Relaxed point defects in W3O8Zn3 (R3m)

Each is one defect in a periodic cell, named by the atoms that it adds and removes. Nearby atoms may have rearranged, and its site needn't be the most stable one. Unless it was free, the lattice is the bulk crystal's, which may come from another functional.

W in place of one Zn atom (O48W19Zn17, charge +1, atomic moments summing to 2.7 μB), loosely relaxed in r2SCAN:
84
Lattice="-2.8887 -8.3389 5.3732 -8.666 1.6678 5.3732 -8.666 -1.6678 -5.3732" pbc="T T T"
Zn -8.66 -1.659 -5.238
O -10.05 -2.461 -3.93
W -8.663 -3.583 -2.785
O -8.662 -1.663 -1.685
O -9.956 -4.231 -1.32
O -7.37 -4.234 -1.323
O -11.541 -1.501 -1.315
O -5.787 -1.497 -1.328
Zn -11.55 -3.333 -0.771
Zn -5.78 -3.329 -0.774
Zn -8.662 -4.994 0.131
Zn -11.548 -0.001 0.132
Zn -5.776 0.002 0.128
Zn -14.436 -4.998 0.152
W -8.666 -1.668 0.305
Zn -11.549 -6.651 0.485
Zn -14.423 -1.673 0.485
Zn -2.902 -1.673 0.488
O -8.634 -8.318 1.133
O -11.561 -3.34 1.172
O -5.772 -3.335 1.167
O -15.939 -0.79 1.449
O -11.553 -8.4 1.454
O -15.828 -5.803 1.477
O -13.068 -5.801 1.483
O -10.022 -5.762 1.462
O -7.293 -5.763 1.462
O -14.44 -3.412 1.481
O -2.891 -3.411 1.481
O -12.892 -0.793 1.464
O -4.441 -0.797 1.46
O -8.667 -3.296 1.561
O -10.078 -0.854 1.56
O -7.258 -0.853 1.554
W -15.706 -9.06 2.634
W -13.221 -9.051 2.59
W -7.401 -9.051 2.627
W -9.887 -9.041 2.587
W -14.458 -6.895 2.63
W -8.65 -6.883 2.628
W -18.58 -4.061 2.631
W -16.083 -4.062 2.63
W -4.52 -4.055 2.648
W -12.814 -4.062 2.651
W -10.324 -4.062 2.665
W -7.006 -4.055 2.664
W -11.569 -1.906 2.664
W -5.765 -1.903 2.66
O -14.454 -5.012 3.767
O -8.664 -5.01 3.77
O -2.88 -4.995 3.766
O -11.562 0.004 3.766
O -5.772 0.001 3.765
O -13.135 -7.601 4.045
O -9.969 -7.595 4.047
O -15.742 -7.595 4.07
O -7.365 -7.587 4.064
O -4.19 -7.576 4.08
O -17.331 -4.828 4.068
O -11.567 -4.843 4.09
O -5.766 -4.835 4.088
O -12.869 -2.591 4.087
O -10.268 -2.592 4.098
O -7.065 -2.587 4.098
O -4.462 -2.583 4.081
O -8.665 0.177 4.091
Zn -17.322 -6.66 4.565
Zn -11.555 -6.672 4.593
Zn -5.781 -6.668 4.577
Zn -8.668 -1.667 4.557
Zn -11.564 -3.339 5.531
Zn -14.437 -4.999 5.864
Zn -8.672 -5.004 5.862
O -11.555 -6.666 6.535
O -5.809 -6.665 6.512
O -8.664 -1.69 6.508
O -14.418 -6.768 6.833
O -8.69 -6.775 6.836
O -12.938 -4.131 6.858
O -10.175 -4.133 6.855
W -12.797 -7.375 8.032
W -10.312 -7.376 8.029
W -11.554 -5.221 8.017
O -10.247 -5.907 9.448

W in place of one Zn atom (O48W19Zn17, charge -1, atomic moments summing to 1 μB), loosely relaxed in r2SCAN:
84
Lattice="-2.8887 -8.3389 5.3732 -8.666 1.6678 5.3732 -8.666 -1.6678 -5.3732" pbc="T T T"
W -8.662 -1.664 -4.822
W -8.667 -3.456 -2.847
O -8.663 -1.665 -1.572
O -9.965 -4.211 -1.388
O -7.368 -4.214 -1.393
O -11.515 -1.52 -1.375
O -5.814 -1.518 -1.384
Zn -11.539 -3.328 -0.809
Zn -5.79 -3.336 -0.831
Zn -14.461 -5.017 0.137
Zn -8.644 -4.935 0.09
Zn -11.471 -0.014 0.116
Zn -5.858 -0.006 0.101
Zn -11.545 -6.466 0.417
Zn -14.256 -1.762 0.418
Zn -3.07 -1.764 0.413
Zn -8.668 -1.654 0.489
O -8.637 -8.322 1.123
O -11.554 -3.343 1.147
O -5.779 -3.335 1.125
O -11.555 -8.146 1.423
O -15.825 -5.81 1.434
O -7.278 -5.775 1.446
O -10.014 -5.746 1.436
O -2.917 -3.453 1.441
O -15.718 -0.927 1.423
O -1.612 -0.927 1.415
O -12.868 -0.799 1.443
O -4.461 -0.795 1.428
O -13.073 -5.774 1.464
O -14.415 -3.433 1.466
O -8.667 -3.396 1.48
O -10.148 -0.778 1.539
O -7.186 -0.772 1.521
W -13.101 -9.114 2.538
W -10.006 -9.107 2.534
W -15.683 -9.04 2.626
W -7.426 -9.036 2.62
W -14.468 -6.918 2.634
W -8.648 -6.907 2.616
W -18.551 -4.061 2.625
W -16.113 -4.076 2.624
W -12.811 -4.074 2.641
W -10.307 -4.068 2.64
W -7.023 -4.056 2.622
W -4.529 -4.052 2.621
W -11.56 -1.908 2.645
W -5.774 -1.897 2.621
O -14.442 -5.011 3.783
O -8.662 -5.004 3.763
O -2.895 -4.984 3.768
O -11.574 -0.016 3.771
O -5.762 -0.02 3.768
O -13.098 -7.607 3.998
O -10.009 -7.595 3.988
O -15.726 -7.612 4.121
O -7.382 -7.595 4.097
O -11.551 -4.86 4.084
O -17.344 -4.827 4.11
O -5.775 -4.841 4.053
O -12.852 -2.6 4.084
O -10.261 -2.601 4.084
O -7.076 -2.584 4.058
O -4.475 -2.586 4.059
O -18.945 -7.604 4.246
O -4.16 -7.606 4.254
O -8.667 0.201 4.26
Zn -17.294 -6.659 4.567
Zn -11.556 -6.695 4.648
Zn -5.808 -6.667 4.579
Zn -8.671 -1.693 4.571
Zn -11.554 -3.387 5.533
Zn -14.435 -5.017 5.87
Zn -8.682 -5.025 5.88
O -5.804 -6.653 6.502
O -8.664 -1.709 6.493
O -11.557 -6.68 6.63
O -14.386 -6.76 6.876
O -8.728 -6.768 6.872
O -12.928 -4.173 6.902
O -10.208 -4.189 6.887
W -12.804 -7.396 8.113
W -10.307 -7.396 8.109
W -11.554 -5.233 8.109

W in place of one Zn atom (O48W19Zn17, charge -3, atomic moments summing to 0.9 μB), loosely relaxed in r2SCAN:
84
Lattice="-2.8887 -8.3389 5.3732 -8.666 1.6678 5.3732 -8.666 -1.6678 -5.3732" pbc="T T T"
W -8.667 -1.669 -4.815
W -8.669 -3.462 -2.853
O -8.664 -1.674 -1.568
O -9.962 -4.219 -1.383
O -7.371 -4.22 -1.387
O -11.504 -1.518 -1.363
O -5.817 -1.518 -1.379
Zn -11.535 -3.329 -0.82
Zn -5.79 -3.336 -0.842
Zn -14.454 -5.016 0.129
Zn -8.646 -4.936 0.092
Zn -11.458 -0.022 0.126
Zn -5.855 -0.019 0.103
Zn -11.546 -6.469 0.418
Zn -14.253 -1.766 0.426
Zn -3.069 -1.766 0.412
Zn -8.673 -1.645 0.492
O -8.635 -8.318 1.119
O -11.553 -3.347 1.142
O -5.776 -3.343 1.115
O -11.554 -8.139 1.426
O -15.806 -5.803 1.392
O -7.279 -5.76 1.43
O -10.021 -5.738 1.432
O -2.918 -3.45 1.443
O -15.71 -0.938 1.428
O -1.618 -0.935 1.423
O -4.444 -0.817 1.45
O -13.069 -5.769 1.462
O -14.409 -3.439 1.465
O -8.669 -3.393 1.48
O -12.87 -0.823 1.455
O -10.15 -0.797 1.544
O -7.156 -0.817 1.476
W -13.095 -9.115 2.535
W -10.01 -9.111 2.526
W -15.676 -9.023 2.636
W -7.427 -9.02 2.622
W -14.477 -6.922 2.647
W -8.639 -6.922 2.624
W -18.542 -4.082 2.629
W -16.121 -4.091 2.629
W -12.806 -4.077 2.64
W -10.308 -4.073 2.638
W -7.021 -4.062 2.614
W -4.528 -4.063 2.611
W -11.556 -1.907 2.642
W -5.769 -1.904 2.61
O -14.438 -5.009 3.784
O -8.661 -5.001 3.757
O -2.908 -4.969 3.781
O -11.596 -0.026 3.786
O -5.735 -0.043 3.785
O -13.088 -7.61 4.007
O -10.016 -7.603 3.993
O -5.775 -4.845 4.047
O -7.393 -7.604 4.14
O -11.547 -4.871 4.082
O -17.344 -4.828 4.146
O -12.848 -2.603 4.087
O -10.255 -2.604 4.085
O -7.077 -2.583 4.051
O -4.47 -2.593 4.057
O -15.723 -7.619 4.166
O -18.964 -7.606 4.27
O -8.681 0.209 4.284
O -4.18 -7.597 4.357
Zn -17.314 -6.673 4.551
Zn -5.825 -6.667 4.583
Zn -8.668 -1.675 4.561
Zn -11.551 -6.702 4.686
Zn -11.543 -3.398 5.537
Zn -14.445 -5.038 5.879
Zn -8.686 -5.035 5.915
O -5.809 -6.642 6.512
O -8.663 -1.727 6.49
O -11.567 -6.682 6.66
O -14.4 -6.788 6.822
O -8.694 -6.795 6.82
O -10.219 -4.189 6.87
O -12.94 -4.144 6.854
W -10.257 -7.428 8.118
W -11.605 -5.248 8.147
W -12.827 -7.35 8.151

W in place of one O atom (O47W19Zn18, charge +2), loosely relaxed in r2SCAN:
84
Lattice="-2.8887 -8.3389 5.3732 -8.666 1.6678 5.3732 -8.666 -1.6678 -5.3732" pbc="T T T"
Zn -8.674 -1.66 -5.173
O -10.12 -2.405 -3.851
W -8.662 -3.497 -2.909
O -10.017 -4.216 -1.558
O -7.316 -4.211 -1.55
O -8.642 -1.583 -1.644
O -5.787 -1.478 -1.273
O -11.536 -1.514 -1.231
Zn -5.791 -3.328 -0.755
Zn -11.539 -3.363 -0.734
Zn -8.663 -5.003 0.004
Zn -14.446 -5.014 0.192
Zn -11.544 -0.005 0.202
Zn -5.777 0.027 0.182
Zn -8.658 -1.651 0.283
Zn -11.564 -6.664 0.523
Zn -14.383 -1.646 0.527
Zn -2.945 -1.648 0.523
O -8.627 -8.302 1.175
O -11.533 -3.341 1.219
O -5.798 -3.328 1.206
O -10.009 -5.742 1.429
O -7.301 -5.738 1.423
O -8.667 -3.39 1.385
O -11.556 -8.401 1.507
O -15.799 -5.888 1.542
O -13.059 -5.783 1.543
O -10.111 -0.834 1.528
O -7.214 -0.812 1.512
O -15.877 -0.722 1.515
O -14.324 -3.386 1.564
O -3.01 -3.4 1.554
O -12.881 -0.811 1.554
O -4.449 -0.807 1.553
W -16.022 -4.083 2.483
W -15.691 -9.057 2.723
W -13.198 -9.034 2.694
W -9.896 -9 2.66
W -7.402 -9.036 2.686
W -14.425 -6.906 2.727
W -8.638 -6.862 2.651
W -12.758 -4.085 2.716
W -10.275 -4.074 2.679
W -7.057 -4.063 2.671
W -4.577 -4.08 2.708
W -11.547 -1.902 2.717
W -5.787 -1.891 2.706
Zn -8.66 -1.69 2.924
O -2.999 -5.052 3.828
O -14.345 -5.037 3.827
O -8.659 -5.003 3.78
O -17.335 -4.881 3.829
O -11.572 -0.011 3.828
O -5.775 -0.008 3.832
O -7.362 -7.566 4.112
O -9.939 -7.539 4.101
O -11.48 -4.838 4.147
O -5.853 -4.829 4.13
O -12.832 -2.592 4.135
O -4.502 -2.592 4.121
O -15.735 -7.592 4.162
O -13.119 -7.6 4.159
O -4.225 -7.639 4.176
O -10.129 -2.531 4.186
O -7.195 -2.527 4.187
O -8.668 0.012 4.2
Zn -17.331 -6.642 4.607
Zn -11.538 -6.677 4.682
Zn -5.784 -6.656 4.674
Zn -11.562 -3.36 5.572
W -8.667 -1.679 5.849
Zn -8.674 -5.052 5.899
Zn -14.428 -5.016 5.891
O -11.568 -6.688 6.631
O -5.797 -6.661 6.604
O -14.403 -6.762 6.913
O -8.703 -6.767 6.939
O -10.224 -4.241 6.94
O -12.95 -4.142 6.934
W -9.979 -2.421 7.859
W -12.82 -7.404 8.107
W -10.311 -7.387 8.108
W -11.597 -5.257 8.114
O -10.268 -5.932 9.536

W in place of one O atom (O47W19Zn18, charge -2), loosely relaxed in r2SCAN:
84
Lattice="-2.8887 -8.3389 5.3732 -8.666 1.6678 5.3732 -8.666 -1.6678 -5.3732" pbc="T T T"
Zn -8.66 -1.683 -5.153
O -10.07 -2.419 -3.896
W -8.592 -3.565 -2.847
O -8.629 -1.59 -1.639
O -10.008 -4.23 -1.477
O -7.348 -4.231 -1.332
O -11.544 -1.551 -1.251
O -5.779 -1.454 -1.24
Zn -11.582 -3.398 -0.751
Zn -5.755 -3.326 -0.815
Zn -8.686 -4.99 0.049
Zn -14.703 -4.848 0.19
Zn -11.636 -0.082 0.198
Zn -8.648 -1.651 0.258
Zn -15.013 -2.064 0.448
Zn -11.565 -6.655 0.529
Zn -2.863 -1.706 0.527
O -5.698 -3.366 1.137
O -8.628 -8.326 1.177
O -11.55 -3.363 1.205
O -7.263 -5.786 1.403
O -10.002 -5.747 1.436
O -8.638 -3.345 1.378
O -7.194 -0.827 1.434
O -11.538 -8.39 1.506
O -2.961 -3.456 1.501
O -10.138 -0.838 1.457
O -4.384 -0.791 1.462
O -12.998 -5.828 1.606
O -12.903 -0.813 1.607
O -15.883 -0.646 1.59
O -15.667 -5.904 1.664
O -14.267 -3.47 1.69
W -8.616 -6.856 2.631
W -18.552 -4.132 2.556
W -16.063 -4.076 2.621
W -7.011 -4.074 2.574
W -5.74 -1.89 2.596
W -15.682 -9.06 2.689
W -13.182 -9.075 2.687
W -7.406 -9.053 2.687
W -9.883 -8.985 2.681
W -12.728 -4.123 2.742
W -4.549 -4.065 2.71
W -10.251 -4.049 2.664
W -11.57 -1.913 2.697
W -14.371 -6.926 2.753
Zn -8.738 -1.598 2.849
O -8.618 -4.98 3.622
O -5.78 -0.026 3.691
O -11.591 -0.024 3.823
O -14.283 -5.086 3.903
O -3.021 -5.069 3.878
O -7.27 -2.48 3.871
O -9.922 -7.497 4.111
O -7.327 -7.542 4.09
O -17.333 -4.859 4.062
O -5.889 -4.751 4.149
O -4.581 -2.568 4.148
O -10.134 -2.482 4.135
O -13.086 -7.666 4.195
O -4.263 -7.661 4.186
O -15.734 -7.61 4.15
O -11.398 -4.82 4.188
O -12.804 -2.613 4.155
O -8.705 0.039 4.206
Zn -17.336 -6.681 4.608
Zn -11.535 -6.663 4.682
Zn -5.782 -6.581 4.674
Zn -8.628 -8.194 5.551
Zn -11.484 -3.36 5.601
W -8.685 -1.689 5.742
Zn -14.4 -5.047 5.894
Zn -8.627 -4.355 5.859
O -11.59 -6.679 6.625
O -5.758 -6.654 6.598
O -14.418 -6.788 6.892
O -12.946 -4.171 6.948
O -8.7 -6.756 6.97
O -10.279 -4.292 7.065
W -12.837 -7.426 8.097
W -10.312 -7.405 8.081
W -11.626 -5.271 8.136
O -10.275 -5.97 9.537

W in place of one O atom (O47W19Zn18, charge -4), loosely relaxed in r2SCAN:
84
Lattice="-2.8887 -8.3389 5.3732 -8.666 1.6678 5.3732 -8.666 -1.6678 -5.3732" pbc="T T T"
Zn -8.623 -1.738 -5.195
O -10.083 -2.56 -3.935
W -8.659 -3.667 -2.828
O -8.764 -1.874 -1.804
O -7.309 -4.335 -1.412
O -9.92 -4.346 -1.345
O -5.785 -1.651 -1.312
O -11.469 -1.446 -1.261
O -13.053 -4.22 -1.246
Zn -11.421 -3.3 -0.871
Zn -5.743 -3.467 -0.765
Zn -14.462 -5.049 0.114
Zn -8.552 -4.965 0.101
Zn -8.468 -1.059 0.264
Zn -11.421 -6.727 0.472
Zn -14.408 -1.668 0.493
Zn -2.952 -1.699 0.482
O -11.459 -3.251 1.052
O -5.675 -3.288 1.161
O -8.722 -8.316 1.255
O -12.973 -5.851 1.305
O -11.553 -8.492 1.382
O -15.805 -5.893 1.378
O -9.947 -5.746 1.368
O -2.853 -3.454 1.441
O -14.406 -3.426 1.352
O -8.579 -3.328 1.44
O -15.968 -0.935 1.424
O -4.436 -0.741 1.418
O -12.923 -0.788 1.456
O -10.161 -0.747 1.513
O -7.288 -5.672 1.573
O -7.133 -0.819 1.779
W -12.73 -4.067 2.447
W -14.404 -6.933 2.486
W -16.063 -4.158 2.515
W -10.212 -4.005 2.522
W -13.172 -9.117 2.561
W -18.548 -4.161 2.604
W -6.973 -3.958 2.632
W -11.531 -1.897 2.607
W -15.651 -9.071 2.673
W -7.481 -9.1 2.709
W -4.461 -4.01 2.689
W -5.679 -1.85 2.683
W -10.002 -9.066 2.752
W -8.74 -6.868 2.776
O -14.367 -5.034 3.316
O -8.593 -4.799 3.632
O -11.48 -5.003 3.848
O -2.824 -5.022 3.815
O -11.568 -0.076 3.831
O -12.955 -7.539 3.897
O -5.692 0.018 3.858
O -17.247 -4.906 4.028
O -12.83 -2.713 4.008
O -7.295 -7.628 4.081
O -15.611 -7.535 4.066
O -5.753 -4.827 4.08
O -10.273 -2.637 4.054
O -7.009 -2.526 4.095
O -18.853 -7.582 4.159
O -4.156 -7.607 4.187
O -8.659 0.12 4.151
W -10.746 -7.177 4.256
Zn -8.672 -1.748 4.529
Zn -5.757 -6.658 4.552
Zn -17.223 -6.694 4.689
Zn -13.087 -5.747 4.842
Zn -14.366 -8.256 5.546
Zn -8.824 -8.27 5.469
Zn -11.583 -3.43 5.503
Zn -9.139 -5.52 5.585
Zn -14.511 -4.963 6.291
O -5.804 -6.762 6.478
O -8.684 -1.801 6.452
O -11.534 -6.698 6.597
O -10.208 -4.204 6.825
O -14.477 -6.824 7.091
O -8.624 -6.711 7.144
O -12.851 -4.069 7.073
W -12.777 -7.406 8.106
W -10.26 -7.406 8.128
W -11.513 -5.256 8.101

W in place of one O atom (O47W19Zn18, charge +1, atomic moments summing to 0.8 μB), loosely relaxed in r2SCAN:
84
Lattice="-2.8887 -8.3389 5.3732 -8.666 1.6678 5.3732 -8.666 -1.6678 -5.3732" pbc="T T T"
Zn -8.666 -1.694 -5.172
O -10.085 -2.396 -3.883
W -8.602 -3.539 -2.879
O -8.635 -1.579 -1.647
O -10.01 -4.215 -1.534
O -7.342 -4.224 -1.397
O -5.783 -1.478 -1.276
O -11.533 -1.514 -1.245
Zn -11.537 -3.366 -0.754
Zn -5.78 -3.324 -0.745
Zn -8.669 -5.005 0.017
Zn -14.47 -4.998 0.2
Zn -11.539 -0.007 0.191
Zn -5.769 0.037 0.18
Zn -8.652 -1.658 0.272
Zn -11.564 -6.663 0.521
Zn -14.397 -1.657 0.512
Zn -2.897 -1.658 0.531
O -8.623 -8.3 1.166
O -11.543 -3.345 1.206
O -5.792 -3.332 1.208
O -10.007 -5.741 1.43
O -7.301 -5.742 1.436
O -8.672 -3.368 1.413
O -11.545 -8.397 1.504
O -15.765 -5.865 1.526
O -13.05 -5.785 1.543
O -12.883 -0.81 1.537
O -10.105 -0.843 1.523
O -7.214 -0.813 1.504
O -4.442 -0.811 1.536
O -15.857 -0.716 1.521
O -14.317 -3.375 1.574
O -3.031 -3.404 1.573
W -16.025 -4.018 2.519
W -15.69 -9.058 2.709
W -13.194 -9.04 2.678
W -9.89 -8.997 2.655
W -7.404 -9.037 2.678
W -14.422 -6.904 2.716
W -8.637 -6.865 2.65
W -12.76 -4.086 2.715
W -10.281 -4.067 2.677
W -7.057 -4.057 2.677
W -4.588 -4.083 2.718
W -11.55 -1.906 2.708
W -5.79 -1.893 2.703
Zn -8.651 -1.682 2.925
O -3.021 -5.064 3.844
O -14.337 -5.04 3.833
O -8.665 -5.006 3.766
O -11.578 -0.014 3.812
O -5.772 -0.004 3.82
O -17.333 -4.882 3.851
O -13.112 -7.604 4.148
O -7.36 -7.569 4.108
O -9.939 -7.539 4.101
O -5.866 -4.829 4.144
O -12.827 -2.588 4.14
O -4.515 -2.589 4.137
O -10.138 -2.532 4.144
O -4.233 -7.658 4.183
O -15.732 -7.594 4.151
O -11.477 -4.83 4.153
O -7.198 -2.526 4.163
O -8.668 0.009 4.165
Zn -17.332 -6.647 4.593
Zn -11.537 -6.672 4.674
Zn -5.782 -6.657 4.667
Zn -11.561 -3.355 5.584
W -8.763 -1.744 5.833
Zn -14.435 -5.011 5.883
Zn -8.658 -4.978 5.925
O -11.575 -6.679 6.62
O -5.794 -6.661 6.593
O -14.408 -6.764 6.9
O -8.703 -6.75 6.926
O -12.962 -4.146 6.936
O -10.251 -4.255 6.962
W -9.97 -2.417 7.873
W -12.82 -7.412 8.1
W -10.317 -7.39 8.095
W -11.611 -5.263 8.118
O -10.273 -5.943 9.538

W in place of one O atom (O47W19Zn18, charge -1, atomic moments summing to 0.9 μB), loosely relaxed in r2SCAN:
84
Lattice="-2.8887 -8.3389 5.3732 -8.666 1.6678 5.3732 -8.666 -1.6678 -5.3732" pbc="T T T"
Zn -8.673 -1.685 -5.152
O -10.078 -2.439 -3.883
W -8.592 -3.556 -2.865
O -8.629 -1.595 -1.643
O -10.026 -4.221 -1.535
O -7.318 -4.223 -1.392
O -11.544 -1.551 -1.249
O -5.78 -1.447 -1.239
Zn -5.741 -3.314 -0.802
Zn -11.586 -3.394 -0.744
Zn -8.67 -5.002 0.019
Zn -14.714 -4.853 0.198
Zn -11.629 -0.081 0.204
Zn -8.65 -1.636 0.256
Zn -14.974 -2.044 0.419
Zn -11.575 -6.66 0.534
Zn -2.894 -1.689 0.524
O -5.696 -3.364 1.144
O -8.625 -8.331 1.178
O -11.552 -3.358 1.209
O -8.633 -3.361 1.347
O -7.27 -5.779 1.383
O -9.997 -5.742 1.406
O -7.199 -0.824 1.447
O -11.542 -8.403 1.504
O -2.953 -3.444 1.524
O -10.135 -0.831 1.464
O -4.401 -0.79 1.479
O -13.015 -5.814 1.6
O -12.893 -0.813 1.613
O -15.872 -0.665 1.599
O -15.694 -5.909 1.692
O -14.272 -3.438 1.719
W -18.565 -4.132 2.542
W -8.619 -6.859 2.627
W -16.031 -4.087 2.613
W -7.014 -4.075 2.578
W -5.746 -1.89 2.608
W -15.685 -9.06 2.697
W -13.182 -9.076 2.694
W -7.401 -9.052 2.692
W -9.884 -8.983 2.682
W -12.722 -4.121 2.749
W -10.245 -4.053 2.656
W -4.561 -4.065 2.72
W -11.567 -1.909 2.706
W -14.367 -6.926 2.764
Zn -8.743 -1.606 2.846
O -8.62 -4.982 3.623
O -5.785 -0.025 3.715
O -11.588 -0.023 3.836
O -14.281 -5.082 3.902
O -3.023 -5.064 3.876
O -7.275 -2.481 3.879
O -17.323 -4.892 3.994
O -9.924 -7.497 4.105
O -7.332 -7.538 4.088
O -10.138 -2.495 4.146
O -13.084 -7.667 4.197
O -4.266 -7.655 4.19
O -15.727 -7.614 4.159
O -11.395 -4.827 4.177
O -5.898 -4.751 4.154
O -12.801 -2.612 4.154
O -4.587 -2.565 4.153
O -8.697 0.04 4.202
Zn -17.334 -6.701 4.618
Zn -11.534 -6.666 4.687
Zn -5.787 -6.582 4.682
Zn -8.635 -8.187 5.551
Zn -11.492 -3.366 5.599
W -8.7 -1.688 5.728
Zn -8.623 -4.401 5.839
Zn -14.392 -5.047 5.901
O -11.587 -6.673 6.631
O -5.763 -6.653 6.608
O -14.414 -6.782 6.901
O -12.929 -4.162 6.948
O -8.699 -6.751 6.973
O -10.259 -4.291 7.077
W -12.837 -7.42 8.105
W -10.31 -7.398 8.086
W -11.626 -5.274 8.146
O -10.276 -5.971 9.547

W in place of one O atom (O47W19Zn18, charge -3, atomic moments summing to 0.9 μB), loosely relaxed in r2SCAN:
84
Lattice="-2.8887 -8.3389 5.3732 -8.666 1.6678 5.3732 -8.666 -1.6678 -5.3732" pbc="T T T"
Zn -8.612 -1.743 -5.198
O -10.072 -2.558 -3.923
W -8.658 -3.672 -2.811
O -8.762 -1.862 -1.754
O -7.312 -4.344 -1.4
O -9.923 -4.347 -1.336
O -5.793 -1.699 -1.347
O -11.481 -1.446 -1.263
O -13.06 -4.215 -1.25
Zn -11.427 -3.301 -0.867
Zn -5.738 -3.507 -0.75
Zn -14.458 -5.041 0.114
Zn -8.556 -4.973 0.106
Zn -8.486 -1.109 0.281
Zn -11.421 -6.732 0.468
Zn -14.418 -1.668 0.486
Zn -2.944 -1.697 0.49
O -11.458 -3.25 1.058
O -5.68 -3.295 1.165
O -8.729 -8.315 1.281
O -12.972 -5.855 1.307
O -11.553 -8.5 1.392
O -15.806 -5.894 1.373
O -9.945 -5.751 1.375
O -2.851 -3.451 1.448
O -14.401 -3.421 1.355
O -8.579 -3.328 1.445
O -15.967 -0.923 1.447
O -4.446 -0.738 1.392
O -12.937 -0.776 1.473
O -10.167 -0.736 1.482
O -7.297 -5.675 1.59
O -7.119 -0.809 1.719
W -12.731 -4.071 2.449
W -14.407 -6.932 2.484
W -16.066 -4.155 2.519
W -10.208 -4.007 2.524
W -13.179 -9.126 2.566
W -18.541 -4.153 2.606
W -6.975 -3.959 2.64
W -11.526 -1.893 2.609
W -15.656 -9.074 2.664
W -7.467 -9.114 2.73
W -4.461 -4.007 2.69
W -5.682 -1.848 2.673
W -10.01 -9.082 2.763
W -8.73 -6.858 2.782
O -14.362 -5.036 3.316
O -8.599 -4.819 3.661
O -2.82 -5.021 3.81
O -11.566 -0.078 3.835
O -5.699 0.021 3.841
O -12.945 -7.552 3.898
O -11.474 -5.007 3.858
O -17.248 -4.909 4.03
O -12.821 -2.719 4.005
O -10.268 -2.637 4.05
O -18.846 -7.587 4.146
O -7.269 -7.607 4.059
O -15.622 -7.535 4.059
O -5.751 -4.821 4.079
O -7.009 -2.519 4.089
O -8.648 0.121 4.138
O -4.141 -7.611 4.185
W -10.762 -7.159 4.179
Zn -8.671 -1.743 4.537
Zn -5.726 -6.648 4.561
Zn -17.23 -6.691 4.705
Zn -13.107 -5.749 4.848
Zn -8.837 -8.25 5.449
Zn -14.389 -8.245 5.542
Zn -11.582 -3.417 5.505
Zn -9.109 -5.468 5.609
Zn -14.515 -4.96 6.305
O -5.803 -6.766 6.479
O -8.68 -1.787 6.457
O -11.542 -6.692 6.588
O -10.204 -4.203 6.814
O -14.497 -6.811 7.12
O -8.624 -6.732 7.086
O -12.849 -4.067 7.068
W -12.773 -7.408 8.101
W -10.261 -7.403 8.108
W -11.508 -5.254 8.096

W in place of one O atom (O47W19Zn18, charge -5, atomic moments summing to 0.9 μB), loosely relaxed in r2SCAN:
84
Lattice="-2.8887 -8.3389 5.3732 -8.666 1.6678 5.3732 -8.666 -1.6678 -5.3732" pbc="T T T"
Zn -8.614 -1.74 -5.192
O -10.077 -2.559 -3.948
W -8.661 -3.659 -2.831
O -8.77 -1.869 -1.812
O -7.313 -4.335 -1.413
O -9.919 -4.343 -1.341
O -5.8 -1.651 -1.303
O -11.465 -1.442 -1.26
O -13.052 -4.219 -1.243
Zn -11.419 -3.294 -0.873
Zn -5.748 -3.461 -0.771
Zn -14.462 -5.048 0.119
Zn -8.547 -4.969 0.104
Zn -8.468 -1.052 0.258
Zn -11.425 -6.728 0.481
Zn -14.399 -1.658 0.492
Zn -2.951 -1.696 0.481
O -11.454 -3.254 1.051
O -8.684 -8.341 1.233
O -5.674 -3.291 1.163
O -12.974 -5.842 1.301
O -14.406 -3.42 1.348
O -11.546 -8.492 1.364
O -15.814 -5.891 1.371
O -9.949 -5.742 1.355
O -2.859 -3.455 1.432
O -8.576 -3.324 1.438
O -15.959 -0.936 1.422
O -12.891 -0.805 1.418
O -4.441 -0.742 1.402
O -10.151 -0.754 1.538
O -7.294 -5.677 1.579
O -7.137 -0.825 1.796
W -12.726 -4.069 2.45
W -14.403 -6.941 2.483
W -16.07 -4.153 2.51
W -10.214 -4.011 2.529
W -13.158 -9.114 2.563
W -18.557 -4.157 2.605
W -6.982 -3.961 2.634
W -11.526 -1.893 2.608
W -15.652 -9.079 2.677
W -7.459 -9.127 2.707
W -9.995 -9.035 2.743
W -4.46 -4.013 2.693
W -5.676 -1.843 2.686
W -8.793 -6.894 2.783
O -14.378 -5.032 3.305
O -8.601 -4.771 3.631
O -2.828 -5.02 3.82
O -11.558 -0.078 3.838
O -12.964 -7.54 3.904
O -11.484 -4.995 3.86
O -5.692 0.017 3.861
O -17.252 -4.905 4.022
O -12.834 -2.708 4.005
O -7.303 -7.624 4.069
O -15.612 -7.539 4.059
O -5.756 -4.826 4.085
O -10.277 -2.634 4.059
O -7.007 -2.524 4.1
O -18.852 -7.577 4.162
O -4.158 -7.603 4.199
O -8.65 0.12 4.16
W -10.762 -7.164 4.323
Zn -5.77 -6.661 4.546
Zn -8.674 -1.75 4.523
Zn -17.213 -6.695 4.682
Zn -13.109 -5.741 4.814
Zn -14.344 -8.255 5.538
Zn -8.828 -8.281 5.454
Zn -11.585 -3.439 5.501
Zn -9.136 -5.523 5.584
Zn -14.517 -4.977 6.31
O -8.693 -1.795 6.448
O -5.803 -6.774 6.476
O -11.535 -6.694 6.606
O -10.215 -4.198 6.833
O -14.449 -6.839 7.079
O -12.855 -4.075 7.075
O -8.623 -6.707 7.154
W -12.769 -7.406 8.114
W -10.256 -7.403 8.129
W -11.513 -5.258 8.109
